Relaxed structures: Pnma NiSi(011) on P21/m V2O5(001)

2 cells of NiSi(011) on 3 of V2O5(001), with [01-1] along [100]; the film is strained by +4.2% and −3.7% in the plane and −0.9% along its normal. The learned potential PET-MAD placed the film on the substrate, for up to three pairs of terminations. DFT then relaxed up to 6 Å on each side of the interface, with the rest of the substrate held and the rest of the film rigid, and the same atoms of each slab alone.

The interface (40 Ni, 90 O, 40 Si and 36 V atoms), relaxed in r2SCAN+rVV10:
206
Lattice="0 6.2482 0 -10.6471 0 0 0 0 50.4" pbc="T T F"
O -7.982 1.88 7.609
O -4.433 1.88 7.609
O -0.884 1.88 7.609
O -7.987 5.883 8.99
O -4.438 5.883 8.99
O -0.889 5.883 8.99
V -7.984 1.484 9.113
V -4.435 1.484 9.113
V -0.886 1.484 9.113
O -9.762 1.509 9.725
O -6.213 1.509 9.725
O -2.664 1.509 9.725
O -7.988 3.382 9.855
O -4.439 3.382 9.855
O -0.889 3.382 9.855
V -7.988 4.907 10.41
V -4.439 4.907 10.41
V -0.89 4.907 10.41
O -9.762 5.21 10.872
O -6.213 5.21 10.872
O -2.664 5.21 10.872
O -7.989 0.82 11.353
O -4.439 0.82 11.353
O -0.89 0.82 11.353
V -9.764 1.134 11.799
V -6.215 1.134 11.799
V -2.665 1.134 11.799
O -9.762 2.663 12.328
O -6.213 2.663 12.328
O -2.664 2.663 12.328
O -7.988 4.529 12.499
O -4.439 4.529 12.499
O -0.89 4.529 12.499
V -9.763 4.567 13.103
V -6.214 4.567 13.103
V -2.665 4.567 13.103
O -9.76 0.152 13.23
O -6.211 0.152 13.23
O -2.662 0.152 13.23
O -7.985 1.953 14.601
O -4.436 1.953 14.601
O -0.887 1.953 14.601
O -9.76 4.147 14.611
O -6.211 4.147 14.611
O -2.662 4.147 14.611
O -7.985 5.948 15.982
O -4.436 5.948 15.982
O -0.887 5.948 15.982
V -7.985 1.554 16.126
V -4.436 1.554 16.126
V -0.887 1.554 16.126
O -9.76 1.559 16.726
O -6.211 1.559 16.726
O -2.662 1.559 16.726
O -7.985 3.425 16.88
O -4.436 3.425 16.88
O -0.887 3.425 16.88
V -7.985 4.974 17.411
V -4.436 4.974 17.411
V -0.887 4.974 17.411
O -9.76 5.287 17.882
O -6.211 5.287 17.882
O -2.662 5.287 17.882
O -7.985 0.85 18.326
O -4.436 0.85 18.326
O -0.887 0.85 18.326
V -9.76 1.163 18.797
V -6.211 1.163 18.797
V -2.662 1.163 18.797
O -9.76 2.712 19.328
O -6.211 2.712 19.328
O -2.662 2.712 19.328
O -7.985 4.577 19.482
O -4.436 4.577 19.482
O -0.887 4.577 19.482
V -9.76 4.583 20.082
V -6.211 4.583 20.082
V -2.662 4.583 20.082
O -9.76 0.189 20.226
O -6.211 0.189 20.226
O -2.662 0.189 20.226
O -7.985 1.99 21.597
O -4.436 1.99 21.597
O -0.887 1.99 21.597
O -9.76 4.184 21.607
O -6.211 4.184 21.607
O -2.662 4.184 21.607
O -7.996 6.006 23.031
O -4.438 5.992 23.022
O -0.88 6 23.032
V -7.986 1.655 23.118
V -4.442 1.674 23.122
V -0.882 1.671 23.121
O -6.214 1.596 23.734
O -2.658 1.592 23.729
O -9.763 1.598 23.752
O -7.996 3.469 23.851
O -4.436 3.477 23.869
O -0.881 3.477 23.868
V -7.991 5.012 24.395
V -4.447 5.035 24.395
V -0.878 5.03 24.4
O -9.766 5.29 24.972
O -6.212 5.268 24.953
O -2.662 5.272 24.959
O -7.988 0.915 25.396
O -4.437 0.89 25.373
O -0.886 0.89 25.401
V -2.663 1.288 25.721
V -9.76 1.264 25.758
V -6.209 1.275 25.756
O -2.665 2.789 26.305
O -9.77 2.751 26.392
O -6.2 2.774 26.377
O -8.006 4.653 26.394
O -0.85 4.651 26.512
O -4.457 4.656 26.553
V -2.655 4.778 26.926
V -9.741 4.734 26.995
V -6.24 4.726 26.97
O -6.232 0.23 27.227
O -2.673 0.249 27.242
O -9.719 0.219 27.304
O -2.591 4.202 28.557
O -6.715 4.259 28.592
O -9.343 4.165 28.671
Si -7.986 4.168 29.672
Si -8.999 1.023 30
Si -3.731 1.089 30.073
Si -2.949 4.181 30.135
Ni -9.916 2.973 30.676
Ni -7.325 6.06 30.814
Ni -4.655 2.966 30.886
Ni -2.029 6.117 30.909
Ni -7.397 2.343 30.98
Ni -2.095 2.325 31.136
Ni -9.828 5.457 31.112
Ni -4.561 5.462 31.122
Si -0.272 1.105 31.596
Si -5.645 1.087 31.689
Si -6.358 4.205 31.726
Si -0.979 4.202 31.677
Si -8.998 2.503 32.67
Si -3.68 2.448 32.812
Si -8.271 5.582 32.769
Si -2.966 5.579 32.824
Ni -7.281 1.237 33.453
Ni -1.909 1.217 33.48
Ni -4.718 4.342 33.503
Ni -10.018 4.358 33.486
Ni -9.947 0.653 33.733
Ni -4.654 0.613 33.803
Ni -7.356 3.749 33.797
Ni -1.989 3.74 33.785
Si -5.629 2.503 34.596
Si -0.267 2.512 34.585
Si -6.372 5.634 34.592
Si -1.01 5.637 34.589
Si -8.258 0.911 35.505
Si -2.934 0.911 35.505
Si -9.025 4.034 35.505
Si -3.702 4.034 35.505
Ni -7.282 2.811 36.277
Ni -1.958 2.811 36.277
Ni -10.001 5.935 36.274
Ni -4.678 5.935 36.274
Ni -9.942 2.208 36.644
Ni -4.618 2.208 36.644
Ni -7.342 5.329 36.641
Ni -2.019 5.329 36.641
Si -6.359 0.981 37.413
Si -1.035 0.981 37.413
Si -5.601 4.106 37.414
Si -0.278 4.106 37.414
Si -8.263 2.521 38.317
Si -2.94 2.521 38.317
Si -9.02 5.644 38.317
Si -3.697 5.644 38.317
Ni -9.981 1.282 39.11
Ni -4.657 1.282 39.11
Ni -7.302 4.407 39.112
Ni -1.978 4.407 39.112
Ni -7.37 0.678 39.431
Ni -2.046 0.678 39.431
Ni -9.915 3.803 39.432
Ni -4.591 3.803 39.432
Si -6.343 2.566 40.133
Si -1.02 2.566 40.133
Si -5.617 5.691 40.133
Si -0.293 5.691 40.133
Si -8.999 0.808 41.211
Si -3.676 0.808 41.211
Si -8.285 3.935 41.209
Si -2.961 3.935 41.209
Ni -10.063 2.693 41.81
Ni -4.739 2.693 41.81
Ni -7.22 5.818 41.815
Ni -1.896 5.818 41.815
Ni -7.302 2.044 42.093
Ni -1.978 2.044 42.093
Ni -9.985 5.17 42.092
Ni -4.661 5.17 42.092
Si -5.57 0.823 42.819
Si -0.246 0.823 42.819
Si -6.389 3.944 42.815
Si -1.065 3.944 42.815

The strained slab of Pnma NiSi(011) alone (40 Ni and 40 Si atoms), relaxed in r2SCAN+rVV10:
80
Lattice="0 6.2482 0 -10.6471 0 0 0 0 25.92" pbc="T T F"
Si -9.044 1.105 6.52
Si -3.721 1.104 6.52
Si -8.245 4.229 6.52
Si -2.922 4.229 6.52
Ni -9.958 2.999 7.314
Ni -4.634 2.999 7.314
Ni -7.332 6.123 7.314
Ni -2.009 6.123 7.315
Ni -7.397 2.35 7.577
Ni -2.073 2.35 7.577
Ni -9.893 5.474 7.578
Ni -4.569 5.474 7.578
Si -5.622 1.108 8.182
Si -0.298 1.108 8.182
Si -6.345 4.232 8.183
Si -1.021 4.232 8.183
Si -8.999 2.474 9.254
Si -3.676 2.474 9.254
Si -8.29 5.598 9.254
Si -2.967 5.598 9.255
Ni -7.26 1.237 9.981
Ni -1.936 1.237 9.981
Ni -10.03 4.361 9.981
Ni -4.706 4.361 9.982
Ni -9.955 0.639 10.293
Ni -4.631 0.639 10.293
Ni -7.335 3.763 10.295
Ni -2.011 3.763 10.295
Si -5.611 2.521 11.091
Si -0.288 2.522 11.091
Si -6.355 5.646 11.089
Si -1.031 5.646 11.089
Si -8.261 0.92 12.006
Si -2.938 0.92 12.006
Si -9.029 4.042 12.007
Si -3.705 4.042 12.007
Ni -7.285 2.819 12.778
Ni -1.962 2.819 12.778
Ni -10.005 5.943 12.775
Ni -4.681 5.943 12.775
Ni -9.945 2.216 13.146
Ni -4.622 2.216 13.146
Ni -7.346 5.338 13.143
Ni -2.022 5.338 13.143
Si -6.362 0.989 13.914
Si -1.038 0.989 13.914
Si -5.604 4.114 13.916
Si -0.281 4.114 13.916
Si -8.267 2.53 14.819
Si -2.943 2.53 14.819
Si -9.024 5.653 14.818
Si -3.7 5.653 14.818
Ni -9.984 1.291 15.611
Ni -4.661 1.291 15.611
Ni -7.305 4.416 15.614
Ni -1.982 4.416 15.614
Ni -7.373 0.686 15.933
Ni -2.049 0.686 15.933
Ni -9.918 3.811 15.933
Ni -4.595 3.811 15.933
Si -6.347 2.574 16.634
Si -1.023 2.574 16.634
Si -5.62 5.7 16.634
Si -0.297 5.7 16.634
Si -9.002 0.816 17.712
Si -3.679 0.816 17.712
Si -8.288 3.943 17.71
Si -2.965 3.943 17.71
Ni -10.066 2.702 18.312
Ni -4.743 2.702 18.312
Ni -7.223 5.827 18.317
Ni -1.9 5.827 18.317
Ni -7.305 2.053 18.594
Ni -1.982 2.053 18.594
Ni -9.988 5.178 18.593
Ni -4.665 5.178 18.593
Si -5.573 0.832 19.32
Si -0.25 0.832 19.32
Si -6.392 3.952 19.316
Si -1.068 3.952 19.316
